Relaxed structures from a DFT study of the ligand transfer O* + SO2Cl2 → O-SO2Cl* + Cl*, which hands Cl to a top Mo atom (originally bonded to 6 O) on bare α-MoO3(010)

They can include metastable forms and reference structures, such as a clean host or a free molecule. Learned potentials proposed many of the starting structures, and made any amorphous part.

A slab (Cl2Mo18O56S), relaxed in r2SCAN+rVV10 with the first 27 atoms held:
77
Lattice="11.0355 0 0 0 11.7096 0 0 0 25" pbc="T T F"
O 2.753 3.767 6
O 6.432 3.767 6
O 10.111 3.767 6
O 2.753 7.671 6
O 6.432 7.671 6
O 10.111 7.671 6
O 2.753 11.574 6
O 6.432 11.574 6
O 10.111 11.574 6
Mo 2.754 3.602 7.657
Mo 6.432 3.602 7.657
Mo 10.111 3.602 7.657
Mo 2.754 7.505 7.657
Mo 6.432 7.505 7.657
Mo 10.111 7.505 7.657
Mo 2.754 11.409 7.657
Mo 6.432 11.409 7.657
Mo 10.111 11.409 7.657
O 2.754 1.868 7.876
O 6.432 1.868 7.876
O 10.111 1.868 7.876
O 2.754 5.771 7.876
O 6.432 5.771 7.876
O 10.111 5.771 7.876
O 2.754 9.674 7.876
O 6.432 9.674 7.876
O 10.111 9.674 7.876
O 0.914 3.898 8.175
O 4.594 3.897 8.178
O 8.271 3.895 8.179
O 0.918 7.803 8.191
O 4.589 7.802 8.188
O 8.272 7.799 8.171
O 0.916 11.695 8.184
O 4.591 11.697 8.184
O 8.271 11.702 8.179
O 2.755 3.888 10.032
O 6.434 3.886 10.041
O 10.108 3.887 10.039
O 6.438 7.794 10.016
O 10.105 7.793 10.015
O 6.435 11.698 10.039
O 10.11 11.699 10.034
O 2.753 7.797 10.078
O 2.752 11.691 10.077
O 0.917 2.021 10.259
O 4.59 2.016 10.283
O 8.272 2.016 10.312
O 0.913 5.91 10.284
O 4.595 5.913 10.292
O 8.271 5.918 10.301
O 4.602 9.823 10.349
O 8.273 9.824 10.301
O 0.901 9.822 10.374
Mo 0.915 4.18 10.547
Mo 8.272 8.089 10.547
Mo 0.91 0.296 10.566
Mo 4.598 0.287 10.574
Mo 8.272 0.281 10.558
Mo 4.593 4.181 10.551
Mo 8.271 4.185 10.559
Mo 0.904 8.08 10.565
Mo 4.602 8.084 10.563
O 8.28 0.126 12.218
O 0.857 0.232 12.229
O 4.653 0.192 12.234
O 0.92 4.034 12.208
O 4.586 4.038 12.213
O 8.273 4.044 12.22
O 0.821 7.852 12.214
O 4.688 7.887 12.215
O 8.275 7.939 12.207
O 2.703 9.857 12.945
S 2.561 9.795 14.361
Cl 0.598 9.983 14.8
Cl 2.885 7.884 14.93
O 3.291 10.645 15.229

A slab (Cl2Mo18O56S), relaxed in r2SCAN+rVV10 with the first 27 atoms held:
77
Lattice="11.0355 0 0 0 11.7096 0 0 0 25" pbc="T T F"
O 2.753 3.767 6
O 6.432 3.767 6
O 10.111 3.767 6
O 2.753 7.671 6
O 6.432 7.671 6
O 10.111 7.671 6
O 2.753 11.574 6
O 6.432 11.574 6
O 10.111 11.574 6
Mo 2.754 3.602 7.657
Mo 6.432 3.602 7.657
Mo 10.111 3.602 7.657
Mo 2.754 7.505 7.657
Mo 6.432 7.505 7.657
Mo 10.111 7.505 7.657
Mo 2.754 11.409 7.657
Mo 6.432 11.409 7.657
Mo 10.111 11.409 7.657
O 2.754 1.868 7.876
O 6.432 1.868 7.876
O 10.111 1.868 7.876
O 2.754 5.771 7.876
O 6.432 5.771 7.876
O 10.111 5.771 7.876
O 2.754 9.674 7.876
O 6.432 9.674 7.876
O 10.111 9.674 7.876
O 0.914 3.857 8.185
O 4.593 3.894 8.177
O 8.272 3.895 8.18
O 0.918 7.765 8.194
O 4.589 7.8 8.19
O 8.274 7.798 8.175
O 0.917 11.657 8.203
O 4.589 11.695 8.186
O 8.271 11.701 8.175
O 6.433 3.876 10.037
O 6.44 7.783 10.014
O 6.433 11.688 10.034
O 10.101 11.679 10.025
O 2.758 3.87 10.05
O 10.105 3.874 10.053
O 2.756 7.777 10.099
O 10.108 7.77 10.052
O 2.753 11.67 10.097
O 0.913 1.883 10.302
O 4.59 2.012 10.298
O 8.271 2.016 10.314
O 0.917 5.772 10.294
O 4.596 5.909 10.291
O 8.267 5.917 10.311
O 8.273 9.82 10.303
O 0.896 9.681 10.404
O 4.606 9.817 10.364
Mo 4.596 0.286 10.583
Mo 8.27 0.285 10.559
Mo 0.914 3.614 10.576
Mo 4.594 4.184 10.562
Mo 8.27 4.188 10.568
Mo 0.912 7.5 10.599
Mo 4.607 8.081 10.576
Mo 8.273 8.091 10.56
Mo 0.9 11.427 10.591
O 8.278 0.124 12.218
O 4.658 0.18 12.243
O 0.916 3.761 12.235
O 4.598 4.043 12.222
O 8.264 4.04 12.227
O 4.708 7.868 12.225
O 8.258 7.944 12.221
O 0.807 11.671 12.236
O 0.862 7.579 12.261
O 2.717 9.73 12.923
S 2.566 10.031 14.307
Cl 0.658 9.621 14.83
O 2.91 11.294 14.849
Cl 3.554 8.605 15.341

A slab (Cl2Mo18O56S), relaxed in r2SCAN+rVV10 with the first 27 atoms held:
77
Lattice="11.0355 0 0 0 11.7096 0 0 0 25" pbc="T T F"
O 2.753 3.767 6
O 6.432 3.767 6
O 10.111 3.767 6
O 2.753 7.671 6
O 6.432 7.671 6
O 10.111 7.671 6
O 2.753 11.574 6
O 6.432 11.574 6
O 10.111 11.574 6
Mo 2.754 3.602 7.657
Mo 6.432 3.602 7.657
Mo 10.111 3.602 7.657
Mo 2.754 7.505 7.657
Mo 6.432 7.505 7.657
Mo 10.111 7.505 7.657
Mo 2.754 11.409 7.657
Mo 6.432 11.409 7.657
Mo 10.111 11.409 7.657
O 2.754 1.868 7.876
O 6.432 1.868 7.876
O 10.111 1.868 7.876
O 2.754 5.771 7.876
O 6.432 5.771 7.876
O 10.111 5.771 7.876
O 2.754 9.674 7.876
O 6.432 9.674 7.876
O 10.111 9.674 7.876
O 0.914 3.898 8.173
O 4.594 3.898 8.178
O 8.271 3.896 8.18
O 0.917 7.804 8.191
O 4.59 7.8 8.186
O 8.271 7.798 8.174
O 0.917 11.694 8.185
O 4.59 11.696 8.185
O 8.272 11.702 8.178
O 2.755 3.887 10.036
O 6.434 3.887 10.042
O 10.107 3.887 10.039
O 6.436 7.794 10.029
O 10.107 7.792 10.022
O 6.436 11.697 10.032
O 10.109 11.699 10.034
O 2.754 7.8 10.067
O 2.752 11.693 10.094
O 0.917 2.021 10.255
O 4.59 2.014 10.277
O 8.271 2.015 10.312
O 0.914 5.908 10.282
O 4.593 5.913 10.306
O 8.271 5.919 10.306
O 8.273 9.822 10.3
O 0.899 9.823 10.383
O 4.603 9.825 10.35
Mo 0.914 4.179 10.549
Mo 0.907 0.298 10.573
Mo 4.601 0.287 10.573
Mo 8.272 0.281 10.557
Mo 4.592 4.179 10.555
Mo 8.271 4.185 10.56
Mo 0.908 8.08 10.564
Mo 4.599 8.086 10.571
Mo 8.272 8.089 10.552
O 8.274 0.125 12.217
O 0.836 0.248 12.236
O 4.678 0.201 12.235
O 0.917 4.033 12.21
O 4.588 4.021 12.215
O 8.272 4.04 12.22
O 0.851 7.844 12.213
O 4.658 7.896 12.223
O 8.28 7.944 12.213
O 2.689 9.926 12.908
S 2.527 9.754 14.312
Cl 0.555 9.875 14.738
O 3.057 8.636 15.004
Cl 3.203 11.435 15.205

A slab (Cl2Mo18O56S), relaxed in r2SCAN+rVV10 with the first 27 atoms held:
77
Lattice="11.0355 0 0 0 11.7096 0 0 0 25" pbc="T T F"
O 2.753 3.767 6
O 6.432 3.767 6
O 10.111 3.767 6
O 2.753 7.671 6
O 6.432 7.671 6
O 10.111 7.671 6
O 2.753 11.574 6
O 6.432 11.574 6
O 10.111 11.574 6
Mo 2.754 3.602 7.657
Mo 6.432 3.602 7.657
Mo 10.111 3.602 7.657
Mo 2.754 7.505 7.657
Mo 6.432 7.505 7.657
Mo 10.111 7.505 7.657
Mo 2.754 11.409 7.657
Mo 6.432 11.409 7.657
Mo 10.111 11.409 7.657
O 2.754 1.868 7.876
O 6.432 1.868 7.876
O 10.111 1.868 7.876
O 2.754 5.771 7.876
O 6.432 5.771 7.876
O 10.111 5.771 7.876
O 2.754 9.674 7.876
O 6.432 9.674 7.876
O 10.111 9.674 7.876
O 0.927 11.697 8.126
O 0.914 3.896 8.209
O 4.587 3.892 8.186
O 8.267 3.9 8.168
O 0.914 7.794 8.189
O 4.592 7.793 8.181
O 8.272 7.797 8.184
O 4.591 11.702 8.21
O 8.272 11.701 8.169
O 2.722 3.846 10.038
O 10.112 3.914 10.004
O 2.749 7.812 10.029
O 6.421 7.779 10.044
O 10.122 7.829 10.039
O 6.47 11.707 9.988
O 10.137 11.698 10.036
O 6.414 3.899 10.057
O 2.736 11.684 10.146
O 0.764 1.859 10.279
O 4.588 1.998 10.331
O 8.283 2.05 10.261
O 4.548 5.903 10.315
O 8.273 5.913 10.296
O 4.589 9.823 10.3
O 8.254 9.822 10.336
O 0.955 9.898 10.252
O 0.924 5.961 10.393
Mo 8.364 0.308 10.528
Mo 0.897 4.228 10.517
Mo 0.918 8.161 10.531
Mo 4.694 0.263 10.563
Mo 4.574 4.168 10.568
Mo 8.263 4.178 10.556
Mo 4.593 8.086 10.555
Mo 8.27 8.089 10.566
Mo 1.024 0.262 10.833
O 4.828 0.084 12.213
O 8.309 0.197 12.189
O 0.866 3.95 12.161
O 4.565 4.027 12.227
O 8.29 4.037 12.214
O 4.581 7.943 12.215
O 8.259 7.909 12.219
O 0.916 8.051 12.191
O 0.011 11.085 12.29
Cl 2.082 1.149 12.655
S 10.746 10.967 13.819
O 9.768 9.946 13.951
O 10.583 0.547 14.388
Cl 1.452 10.193 14.537

A slab (Cl2Mo18O56S), relaxed in r2SCAN+rVV10 with the first 27 atoms held:
77
Lattice="11.0355 0 0 0 11.7096 0 0 0 25" pbc="T T F"
O 2.753 3.767 6
O 6.432 3.767 6
O 10.111 3.767 6
O 2.753 7.671 6
O 6.432 7.671 6
O 10.111 7.671 6
O 2.753 11.574 6
O 6.432 11.574 6
O 10.111 11.574 6
Mo 2.754 3.602 7.657
Mo 6.432 3.602 7.657
Mo 10.111 3.602 7.657
Mo 2.754 7.505 7.657
Mo 6.432 7.505 7.657
Mo 10.111 7.505 7.657
Mo 2.754 11.409 7.657
Mo 6.432 11.409 7.657
Mo 10.111 11.409 7.657
O 2.754 1.868 7.876
O 6.432 1.868 7.876
O 10.111 1.868 7.876
O 2.754 5.771 7.876
O 6.432 5.771 7.876
O 10.111 5.771 7.876
O 2.754 9.674 7.876
O 6.432 9.674 7.876
O 10.111 9.674 7.876
O 0.928 11.695 8.138
O 0.914 3.895 8.209
O 4.587 3.892 8.186
O 8.267 3.901 8.168
O 0.914 7.798 8.196
O 4.591 7.792 8.18
O 8.273 7.795 8.185
O 4.59 11.703 8.205
O 8.272 11.702 8.162
O 2.723 3.841 10.039
O 10.113 3.913 10.004
O 2.746 7.815 10.034
O 6.421 7.776 10.039
O 6.47 11.704 9.969
O 10.13 11.702 10.01
O 6.414 3.902 10.059
O 10.126 7.828 10.054
O 2.743 11.687 10.126
O 0.763 1.863 10.28
O 4.593 1.998 10.333
O 8.281 2.053 10.256
O 4.543 5.901 10.314
O 8.276 5.911 10.298
O 4.589 9.821 10.3
O 8.253 9.817 10.334
O 0.95 9.9 10.328
O 0.927 5.955 10.387
Mo 8.362 0.309 10.516
Mo 0.899 4.222 10.517
Mo 4.701 0.262 10.561
Mo 4.574 4.167 10.569
Mo 8.265 4.174 10.557
Mo 0.92 8.148 10.551
Mo 4.595 8.085 10.557
Mo 8.267 8.085 10.568
Mo 1.034 0.265 10.825
O 4.873 0.077 12.205
O 8.29 0.191 12.175
O 0.866 3.944 12.162
O 4.566 4.028 12.228
O 8.296 4.031 12.215
O 4.592 7.94 12.215
O 8.24 7.906 12.22
O 0.929 7.995 12.207
O 10.948 11.278 12.292
Cl 2.152 1.112 12.638
S 10.979 10.704 13.748
O 9.888 9.801 13.84
O 1.262 10.327 14.119
Cl 10.484 0.659 14.792

A slab (Cl2Mo18O56S), relaxed in r2SCAN+rVV10 with the first 27 atoms held:
77
Lattice="11.0355 0 0 0 11.7096 0 0 0 25" pbc="T T F"
O 2.753 3.767 6
O 6.432 3.767 6
O 10.111 3.767 6
O 2.753 7.671 6
O 6.432 7.671 6
O 10.111 7.671 6
O 2.753 11.574 6
O 6.432 11.574 6
O 10.111 11.574 6
Mo 2.754 3.602 7.657
Mo 6.432 3.602 7.657
Mo 10.111 3.602 7.657
Mo 2.754 7.505 7.657
Mo 6.432 7.505 7.657
Mo 10.111 7.505 7.657
Mo 2.754 11.409 7.657
Mo 6.432 11.409 7.657
Mo 10.111 11.409 7.657
O 2.754 1.868 7.876
O 6.432 1.868 7.876
O 10.111 1.868 7.876
O 2.754 5.771 7.876
O 6.432 5.771 7.876
O 10.111 5.771 7.876
O 2.754 9.674 7.876
O 6.432 9.674 7.876
O 10.111 9.674 7.876
O 0.902 11.698 8.129
O 0.915 3.896 8.208
O 4.597 3.901 8.17
O 8.278 3.892 8.185
O 0.915 7.794 8.189
O 4.593 7.797 8.182
O 8.273 7.793 8.18
O 4.592 11.701 8.168
O 8.274 11.702 8.208
O 10.142 3.845 10.037
O 2.752 3.916 10.002
O 2.742 7.829 10.041
O 6.443 7.78 10.045
O 10.115 7.811 10.028
O 2.728 11.697 10.026
O 6.394 11.707 9.986
O 6.451 3.899 10.054
O 10.127 11.685 10.135
O 0.872 9.897 10.25
O 1.066 1.861 10.272
O 8.276 1.999 10.33
O 4.581 2.05 10.258
O 4.591 5.916 10.294
O 8.317 5.902 10.315
O 4.611 9.82 10.335
O 8.275 9.822 10.297
O 0.904 5.961 10.393
Mo 4.501 0.309 10.523
Mo 0.932 4.227 10.516
Mo 0.91 8.16 10.531
Mo 8.17 0.263 10.56
Mo 4.601 4.179 10.552
Mo 8.291 4.168 10.568
Mo 4.594 8.088 10.568
Mo 8.271 8.087 10.555
Mo 0.805 0.262 10.823
O 8.035 0.081 12.21
O 4.553 0.197 12.184
O 0.965 3.948 12.159
O 4.575 4.036 12.209
O 8.298 4.027 12.226
O 4.605 7.91 12.221
O 8.285 7.945 12.215
O 0.911 8.052 12.191
O 1.818 11.092 12.282
Cl 10.777 1.149 12.643
S 2.116 10.976 13.812
O 3.094 9.956 13.947
O 2.276 0.558 14.379
Cl 0.375 10.201 14.528
